Relaxed crystal structures

CoNi7Si8 (P-1), relaxed in PBEsol:
{"group": "P-1", "cell": {"a": 7.548, "b": 7.557, "c": 8.362, "alpha": 114.46, "beta": 114.41, "gamma": 94.82}, "sites": [["Co", "2i", 0.0961, 0.2865, 0.3742], ["Ni", "2i", 0.0365, 0.3473, 0.8734], ["Ni", "2i", 0.1516, 0.9638, 0.1239], ["Ni", "2i", 0.2129, 0.9014, 0.6223], ["Ni", "2i", 0.2857, 0.5986, 0.3751], ["Ni", "2i", 0.3489, 0.5363, 0.877], ["Ni", "2i", 0.4034, 0.2146, 0.6271], ["Ni", "2i", 0.4657, 0.1535, 0.1262], ["Si", "2i", 0.0159, 0.4345, 0.6228], ["Si", "2i", 0.07, 0.9901, 0.3748], ["Si", "2i", 0.1808, 0.2662, 0.1284], ["Si", "2i", 0.2325, 0.8188, 0.8728], ["Si", "2i", 0.263, 0.6814, 0.1248], ["Si", "2i", 0.3189, 0.2346, 0.8754], ["Si", "2i", 0.4246, 0.5112, 0.6217], ["Si", "2i", 0.4849, 0.0698, 0.375]]}
